Relaxed surfaces of Sc5Hf2Mg2Ga4B16 (R-3m)

Miller indices refer to the conventional cell with roughly a = 3.1 Å, c = 115.2 Å. A slab's termination, or an adsorbate's site, needn't be the most stable one. Unless it was free, the lattice is the bulk crystal's, which may come from another functional.

A (0001) slab (16 B, 4 Ga, 2 Hf, 2 Mg and 5 Sc atoms), relaxed in r2SCAN:
29
Lattice="3.1433 0 0 -1.5717 2.7222 0 0 0 51.3389" pbc="T T F"
Ga 0 0 7.302
Ga 1.572 0.907 9.439
Mg 0 1.815 11.736
B 0 0 13.407
B 1.572 0.907 13.4
Sc 0 1.815 15.128
B 0 0 16.895
B 1.572 0.907 16.894
Sc 0 1.815 18.657
B 0 0 20.423
B 1.572 0.907 20.423
Hf 0 1.815 22.167
B 0 0 23.903
B 1.572 0.907 23.903
Sc 0 1.815 25.669
B 0 0 27.436
B 1.572 0.907 27.436
Hf 0 1.815 29.172
B 0 0 30.916
B 1.572 0.907 30.916
Sc 0 1.815 32.682
B 0 0 34.444
B 1.572 0.907 34.444
Sc 0 1.815 36.211
B 0 0 37.939
B 1.572 0.907 37.932
Mg 0 1.815 39.603
Ga 0 0 41.9
Ga 1.572 0.907 44.037

A (0 1 -1 11) slab (64 B, 16 Ga, 8 Hf, 8 Mg and 20 Sc atoms), relaxed in r2SCAN:
116
Lattice="3.1433 0 0 1.5717 39.6134 0 0 0 25.5705" pbc="T T F"
B 3.144 6.615 7.461
B 3.143 35.328 7.749
Sc 3.144 1.094 7.791
B 1.572 6.504 7.865
B 1.571 24.343 8.052
Hf 3.143 29.85 8.15
B 1.572 35.234 8.21
Mg 1.571 19.098 8.437
B 3.144 39.041 8.42
Sc 3.144 4.434 8.478
B 3.143 24.25 8.484
Ga 1.571 14.6 8.583
Ga 3.143 16.715 8.615
B 1.572 28.218 8.667
Sc 3.143 33.225 8.807
Ga 3.145 12.493 8.983
B 1.572 2.635 9.08
Sc 1.571 22.221 9.11
B 1.572 38.73 9.129
Mg 3.144 8.099 9.211
Ga 1.573 10.413 9.396
B 3.143 27.894 9.44
B 1.572 31.355 9.352
Hf 3.144 36.83 9.573
B 1.572 6.059 9.7
B 3.143 20.439 9.731
Sc 1.572 25.931 9.835
B 3.144 2.453 9.919
B 1.572 34.827 10.035
B 3.143 31.164 10.21
B 3.143 23.875 10.325
Sc 1.572 0.586 10.488
B 3.144 5.889 10.557
B 1.571 20.245 10.565
Hf 1.572 29.317 10.777
B 3.143 34.632 10.915
B 1.572 38.264 10.905
Ga 1.571 16.128 10.979
Sc 1.572 4.002 11.13
Mg 3.143 18.459 11.112
B 1.571 23.71 11.193
B 3.143 27.395 11.179
Ga 3.144 14.004 11.347
Sc 1.572 32.72 11.433
B 3.144 2.083 11.716
Ga 1.573 11.847 11.658
Mg 1.572 7.317 11.827
Sc 3.143 21.789 11.756
B 3.143 38.044 11.765
Ga 3.143 9.672 11.94
B 3.143 30.804 12.007
B 1.571 27.187 12.054
Hf 1.572 36.134 12.186
B 1.571 19.883 12.34
B 3.144 5.514 12.352
Sc 3.143 25.253 12.479
B 1.572 1.892 12.59
B 3.143 34.219 12.684
B 1.572 30.604 12.887
B 1.571 23.317 12.981
Sc 1.572 39.569 13.091
B 1.572 5.326 13.23
B 3.143 19.695 13.219
Hf 3.143 28.689 13.385
B 3.143 37.636 13.516
Ga 3.143 15.537 13.631
B 1.572 34.019 13.564
Mg 1.571 17.893 13.744
Sc 3.144 3.42 13.815
B 1.572 26.779 13.805
Ga 1.571 13.363 13.913
B 3.143 23.127 13.855
Sc 3.143 32.103 14.138
Ga 3.143 11.205 14.224
B 1.572 1.499 14.377
Sc 1.571 21.207 14.44
B 1.572 37.427 14.392
Mg 3.144 6.751 14.459
Ga 1.572 9.081 14.592
B 3.143 26.558 14.665
B 1.572 30.191 14.656
Hf 3.143 35.506 14.794
B 1.572 4.965 15.006
B 3.143 19.32 15.014
Sc 1.571 24.624 15.082
B 3.144 1.334 15.245
B 1.572 33.659 15.361
B 3.143 29.996 15.535
B 3.143 22.756 15.651
Sc 3.143 38.892 15.735
B 3.144 4.77 15.84
B 1.571 19.15 15.87
Hf 1.571 27.992 15.998
B 1.572 36.928 16.131
Ga 1.57 14.797 16.175
B 3.143 33.468 16.218
Mg 3.143 17.111 16.359
B 3.143 26.092 16.442
Sc 1.572 2.989 16.461
B 1.571 22.575 16.49
Ga 3.141 12.716 16.588
Sc 1.572 31.598 16.763
B 3.143 36.605 16.903
Ga 3.144 8.494 16.956
Ga 1.572 10.609 16.987
B 3.144 0.959 17.086
Mg 1.572 6.111 17.134
Sc 3.143 20.775 17.093
B 1.571 25.782 17.15
B 3.143 29.589 17.36
Hf 1.572 34.973 17.42
B 1.572 0.867 17.519
B 1.571 18.705 17.706
Sc 3.143 24.116 17.779
B 1.572 29.494 17.822
B 3.143 18.594 18.109

A (01-12) slab (64 B, 16 Ga, 8 Hf, 8 Mg and 20 Sc atoms), relaxed in r2SCAN with the first 44 atoms held:
116
Lattice="3.1433 0 0 0 38.3782 0 0 0 25.7158" pbc="T T F"
Sc 1.572 10.138 10.883
B 0 29.181 10.876
Mg 1.572 13.524 11.043
B 0 32.708 11.043
B 0 36.186 11.208
Ga 1.572 19.757 11.339
B 0 1.334 11.375
B 0 4.811 11.539
B 1.572 25.646 11.617
B 0 8.336 11.706
B 1.572 29.141 11.783
B 0 11.831 11.872
B 1.572 32.666 11.95
B 1.572 36.143 12.114
Ga 0 17.72 12.15
B 1.572 1.292 12.281
B 1.572 4.769 12.446
Mg 0 23.953 12.446
B 1.572 8.296 12.613
Sc 0 27.339 12.606
B 1.572 11.777 12.778
Sc 0 30.858 12.772
Hf 0 34.362 12.938
Ga 1.572 15.701 12.963
Sc 0 37.863 13.104
Ga 1.572 21.648 13.245
Hf 0 2.987 13.27
Sc 0 6.49 13.436
B 1.572 25.572 13.431
Sc 0 10.009 13.602
B 1.572 29.052 13.595
Mg 0 13.396 13.763
B 1.572 32.579 13.762
B 1.572 36.057 13.927
B 1.572 1.205 14.094
Ga 0 19.628 14.058
B 1.572 4.683 14.259
B 0 25.518 14.336
B 1.572 8.207 14.425
B 0 29.013 14.502
B 1.572 11.702 14.591
B 0 32.537 14.669
B 0 36.014 14.833
Ga 1.572 17.591 14.87
Hf 0 34.625 7.6
Sc 0 38.15 7.739
Ga 1.572 21.862 7.773
Hf 0 3.239 7.939
Ga 1.572 15.773 7.881
Sc 0 6.735 8.079
Sc 0 10.211 8.231
Mg 0 13.448 8.222
B 1.572 25.57 8.4
B 1.572 33.095 8.398
Ga 0 19.83 8.504
B 1.572 29.311 8.502
B 1.572 36.346 8.512
B 1.572 1.489 8.667
B 1.572 4.925 8.83
B 0 25.601 8.852
B 1.572 8.434 9.024
B 0 29.288 8.979
B 1.572 11.856 9.184
B 0 32.914 9.222
Ga 1.572 17.886 9.252
B 0 36.285 9.387
B 0 1.432 9.56
B 0 4.886 9.723
Mg 1.572 23.843 9.837
B 0 8.408 9.895
Sc 1.572 27.445 9.911
B 0 11.869 10.049
Sc 1.572 31.084 10.026
Ga 0 15.821 10.315
Hf 1.572 34.538 10.272
Sc 1.572 38.009 10.371
Ga 0 21.671 10.513
Hf 1.572 3.115 10.564
Sc 1.572 6.597 10.708
B 0 25.664 10.735
B 0 1.154 14.989
B 0 4.658 15.154
Mg 1.572 23.802 15.177
B 0 8.201 15.324
Sc 1.572 27.22 15.324
Sc 1.572 30.679 15.434
B 0 11.699 15.467
Ga 0 15.683 15.658
Hf 1.572 34.135 15.665
Sc 1.572 37.721 15.785
Hf 1.572 2.864 15.945
Sc 1.572 6.367 16.11
B 0 25.473 16.142
Ga 0 21.509 16.199
Sc 1.572 9.936 16.303
B 0 28.915 16.328
Mg 1.572 13.563 16.381
B 0 32.367 16.498
B 0 35.869 16.719
Ga 1.572 19.497 16.818
B 0 1.089 16.877
B 0 4.537 17.043
B 1.572 25.45 17.002
B 0 8.114 17.224
B 1.572 28.863 17.182
B 1.572 32.189 17.246
B 1.572 35.881 17.222
B 1.572 1.044 17.38
B 0 11.807 17.354
B 1.572 4.533 17.548
Ga 0 17.452 17.595
B 1.572 8.059 17.705
B 1.572 11.829 17.794
Mg 0 23.813 17.862
Sc 0 27.098 17.977
Sc 0 30.627 18.158

A (10-11) slab (64 B, 16 Ga, 8 Hf, 8 Mg and 20 Sc atoms), relaxed in r2SCAN with the first 44 atoms held:
116
Lattice="3.1433 0 0 -1.5717 38.346 0 0 0 25.8028" pbc="T T F"
B 0 8.858 10.921
B 0 5.331 11.004
B 0 1.851 11.087
B 1.572 36.667 11.17
B 1.572 29.656 11.336
B 1.572 33.187 11.253
B 1.572 26.173 11.419
Ga 1.572 22.246 11.512
B 1.572 12.366 11.746
Ga 1.572 16.293 11.653
B 1.572 8.883 11.828
B 1.572 5.353 11.912
B 1.572 1.872 11.994
B 0 36.689 12.078
B 0 29.681 12.243
B 0 33.209 12.16
B 0 26.183 12.326
Ga 0 20.289 12.466
Mg 0 14.051 12.613
Sc 0 10.662 12.694
Sc 0 7.14 12.777
Sc 0 0.129 12.943
Hf 0 3.633 12.86
Hf 1.572 34.97 13.026
Sc 1.572 31.464 13.109
Sc 1.572 27.942 13.192
Mg 1.572 24.553 13.272
Ga 1.572 18.315 13.42
B 1.572 8.922 13.642
B 1.572 12.42 13.56
B 1.572 5.395 13.726
B 1.572 1.915 13.808
B 0 36.731 13.892
B 0 33.251 13.974
B 0 26.238 14.14
B 0 29.721 14.058
Ga 0 22.31 14.233
Ga 0 16.358 14.374
B 0 8.947 14.549
B 0 12.431 14.467
B 0 5.417 14.633
B 0 1.937 14.715
B 1.572 36.753 14.799
B 1.572 33.273 14.881
Sc 0 0.021 7.55
Sc 1.572 31.343 7.738
Hf 1.572 34.834 7.686
Sc 1.572 27.842 7.812
Mg 1.572 24.53 7.877
Ga 1.571 18.175 8.036
B 1.571 1.549 8.492
B 1.572 8.794 8.546
B 1.572 12.421 8.493
B 0 33.131 8.541
B 0 36.552 8.471
B 1.571 5.245 8.608
B 0 29.626 8.644
B 0 26.215 8.747
B 0 12.425 8.944
B 0 8.821 9.03
Ga 0.001 22.279 8.99
B 0 5.227 9.11
Ga -0.001 16.299 9.06
B 0 1.717 9.253
Ga 1.572 20.28 9.437
B 1.572 33.153 9.433
B 1.572 36.598 9.352
B 1.572 29.632 9.512
B 1.572 26.173 9.61
Mg 1.571 14.179 9.897
Sc 1.572 10.61 10.02
Hf 1.571 3.471 10.13
Sc 1.572 7.05 10.093
Sc 1.572 -0.002 10.278
Hf 0 34.893 10.318
Sc 0 31.421 10.378
Sc 0 27.914 10.471
Mg 0 24.541 10.578
Ga -0.003 18.361 10.703
B 0 12.384 10.861
B 1.572 26.217 15.024
B 1.572 29.729 14.953
Ga 1.575 20.243 15.181
Mg 1.572 14.065 15.305
Sc 1.572 10.696 15.412
Hf 1.572 3.744 15.527
Sc 1.572 7.194 15.509
Sc 1.571 0.28 15.693
Hf 0 35.043 15.709
Sc 0 31.538 15.787
Sc 0 27.989 15.864
Mg 0.001 24.422 15.988
B 0 12.434 16.275
B 0 8.976 16.373
Ga 0.003 18.325 16.446
B 0 2.093 16.533
B 0 5.461 16.456
B 1.572 36.815 16.688
Ga 1.573 22.303 16.826
B 1.572 33.339 16.767
Ga 1.572 16.326 16.895
B 1.572 26.175 16.941
B 1.572 29.771 16.852
B 1.572 12.392 17.139
B 1.572 8.986 17.24
B 0 36.822 17.193
B 1.572 5.506 17.333
B 0 29.801 17.339
B 0 33.335 17.274
B 1.572 2.251 17.364
B 0 26.18 17.393
Ga 0 20.427 17.849
Mg 0 14.08 18.007
Sc 0 7.283 18.146
Sc 0 10.773 18.074
Hf 0 3.75 18.203

A (1 0 -1 10) slab (64 B, 16 Ga, 8 Hf, 8 Mg and 20 Sc atoms), relaxed in r2SCAN with the first 47 atoms held:
116
Lattice="3.1433 0 0 0 39.3946 0 0 0 25.3738" pbc="T T F"
B 1.572 9.645 10.632
Ga 0 13.665 10.612
Hf 1.572 32.848 10.734
Sc 0 4.316 10.96
B 1.572 23.909 10.985
B 0 27.512 11.065
B 0 34.75 11.216
B 1.572 38.396 11.286
B 1.572 6.24 11.438
B 0 9.842 11.517
Sc 1.572 29.435 11.542
Hf 0 0.903 11.768
Ga 0 16.009 11.923
Ga 1.572 20.086 11.89
B 0 24.107 11.871
Mg 1.572 11.671 12.017
B 0 31.363 12.018
B 1.572 34.96 12.099
B 1.572 2.806 12.25
B 0 6.452 12.32
Sc 1.572 26.007 12.354
Sc 0 36.886 12.576
Sc 1.572 8.371 12.798
B 0 27.926 12.832
B 1.572 31.572 12.901
B 0 3.016 13.133
Mg 1.572 22.708 13.134
B 1.572 38.813 13.052
Ga 0 18.37 13.229
B 0 10.272 13.281
Ga 1.572 14.292 13.261
Hf 0 33.475 13.383
Sc 1.572 4.943 13.609
B 0 24.536 13.634
B 1.572 28.139 13.714
B 1.572 35.377 13.865
B 0 39.023 13.935
B 0 6.867 14.087
B 1.572 10.469 14.166
Sc 0 30.062 14.191
Hf 1.572 1.53 14.417
Ga 0 20.713 14.539
B 1.572 24.734 14.52
Ga 1.572 16.636 14.572
Mg 0 12.298 14.666
B 1.572 31.99 14.667
B 0 35.587 14.748
Sc 1.572 7.103 7.498
Mg 1.572 21.639 7.635
B 1.572 30.563 7.734
B 0 26.771 7.879
B 0 1.922 8.003
Hf 0 32.266 8.029
B 0 8.733 8.116
Ga 0 17.291 8.075
B 1.572 37.648 8.079
Sc 1.572 3.681 8.208
Ga 1.572 13.041 8.343
B 1.572 26.897 8.322
B 0 23.088 8.543
B 0 37.798 8.538
B 1.572 33.977 8.665
B 0 5.622 8.836
B 1.572 9.089 8.845
Sc 0 28.968 8.753
Hf 1.572 0.401 9.043
Ga 1.572 15.411 9.062
Mg 0 10.878 9.21
Ga 0 19.571 9.222
B 1.572 23.372 9.214
B 1.572 30.785 9.417
B 0 34.269 9.436
B 0 2.255 9.661
B 1.572 5.797 9.652
Sc 0 25.276 9.698
Sc 1.572 36.188 9.904
Sc 0 7.692 10.218
B 1.572 27.324 10.175
B 0 30.972 10.271
B 0 38.214 10.38
B 1.572 2.418 10.513
Ga 1.572 17.733 10.569
Mg 0 22.026 10.593
B 0 3.399 14.881
Sc 0 26.695 14.938
B 1.572 7.043 14.979
Sc 1.572 37.537 15.157
Sc 0 9.077 15.446
B 1.572 28.602 15.508
B 0 32.195 15.501
B 0 0.041 15.706
B 1.572 3.595 15.732
Mg 0 23.506 15.947
B 1.572 10.959 15.975
Ga 0 14.787 15.955
Ga 1.572 18.972 16.093
Hf 1.572 34.113 16.127
B 1.572 25.299 16.311
B 0 28.779 16.321
Sc 0 5.407 16.392
B 0 36.063 16.527
B 1.572 0.23 16.558
B 0 11.22 16.666
B 1.572 7.469 16.832
Ga 1.572 21.342 16.819
Sc 1.572 30.758 16.948
B 0 25.656 17.04
Hf 0 2.131 17.096
Ga 0 17.082 17.057
B 0 32.533 17.157
B 1.572 36.417 17.231
B 0 7.604 17.276
B 1.572 3.801 17.419
Mg 1.572 12.675 17.573
Sc 1.572 27.292 17.655
Sc 0 38.08 17.849

A (10-17) slab (64 B, 16 Ga, 8 Hf, 8 Mg and 20 Sc atoms), relaxed in r2SCAN with the first 46 atoms held:
116
Lattice="3.1433 0 0 -1.5717 38.8579 0 0 0 25.4244" pbc="T T F"
Hf 1.572 3.013 10.796
B 0 8.36 10.83
Ga 0 19.895 10.759
B 1.572 36.523 10.763
Mg 1.572 24.229 10.96
B 0 29.456 11.014
B 1.572 11.949 11.155
B 1.572 33.089 11.332
B 0 4.879 11.407
Sc 0 38.413 11.369
B 0 26.019 11.583
B 1.572 8.512 11.725
Mg 0 13.739 11.779
B 1.572 29.608 11.909
Hf 0 34.955 11.942
B 0 1.445 11.976
Ga 1.572 18.073 11.98
Ga 0 22.143 12.226
B 1.572 5.028 12.302
Sc 0 10.394 12.333
B 1.572 26.156 12.48
Sc 0 31.494 12.516
B 1.572 36.819 12.553
B 1.572 1.594 12.871
Sc 0 6.919 12.909
B 1.572 12.257 12.944
Sc 0 28.019 13.092
B 1.572 33.385 13.122
Ga 0 16.27 13.199
Ga 1.572 20.34 13.444
B 0 36.968 13.448
Hf 0 3.458 13.482
B 1.572 8.805 13.516
Mg 0 24.674 13.646
B 1.572 29.901 13.699
B 0 12.394 13.841
B 0 33.534 14.017
Sc 0 0 14.055
B 1.572 5.324 14.093
B 1.572 26.464 14.269
B 0 8.957 14.41
Mg 1.572 14.184 14.464
B 0 30.053 14.594
Hf 1.572 35.4 14.628
B 1.572 1.89 14.662
Ga 0 18.518 14.666
B 1.572 0.884 7.628
Sc 0 6.049 7.566
Sc 0 27.159 7.749
B 1.571 11.553 7.949
Ga 0 15.564 7.984
Ga 1.576 19.721 8.023
Hf 0 2.538 8.081
B 1.572 32.54 8.079
B 0 36.166 8.235
B 1.572 7.658 8.306
Mg 0 23.879 8.268
B 0 11.603 8.382
B 1.572 28.779 8.492
B 0 32.656 8.548
Sc 1.572 37.99 8.511
B 1.572 4.416 8.743
B 0 7.951 9.038
Ga 0.003 17.824 9.008
B 1.571 25.62 8.959
Mg 1.572 13.494 9.095
B 0 29.052 9.224
Hf 1.572 34.628 9.178
B 1.572 0.997 9.329
B 0 4.558 9.601
Sc 1.572 9.823 9.607
Ga 1.573 21.793 9.566
B 0 25.71 9.79
Sc 1.572 30.954 9.805
B 0 36.446 9.907
B 0 1.157 10.192
Sc 1.572 6.409 10.287
B 0 11.813 10.275
Ga 1.572 15.982 10.435
B 0 32.953 10.415
Sc 1.572 27.543 10.482
Sc 1.572 10.87 14.942
B 0 5.46 15.009
Ga 1.571 22.431 14.99
B 0 26.6 15.149
Sc 1.572 32.004 15.137
B 0 37.256 15.233
B 0 1.967 15.517
Sc 1.572 7.459 15.619
B 0 12.703 15.634
Sc 1.572 28.59 15.818
B 0 33.855 15.823
Ga 1.57 16.62 15.858
B 1.572 37.416 16.095
Hf 1.572 3.785 16.247
B 0 9.361 16.201
Mg 1.572 24.919 16.33
Ga -0.003 20.589 16.417
B 0 30.462 16.387
B 1.572 12.793 16.466
B 1.572 33.996 16.682
Sc 1.572 0.423 16.913
B 0 5.757 16.877
B 1.572 9.634 16.933
B 0 26.81 17.042
B 1.572 30.755 17.118
B 0 2.247 17.189
Mg 0 14.534 17.156
B 1.572 5.873 17.345
Hf 0 35.875 17.343
Ga 1.567 18.692 17.402
Ga 0 22.849 17.44
B 1.572 26.86 17.475
Sc 0 11.254 17.675
B 1.572 37.529 17.797
Sc 0 32.364 17.858
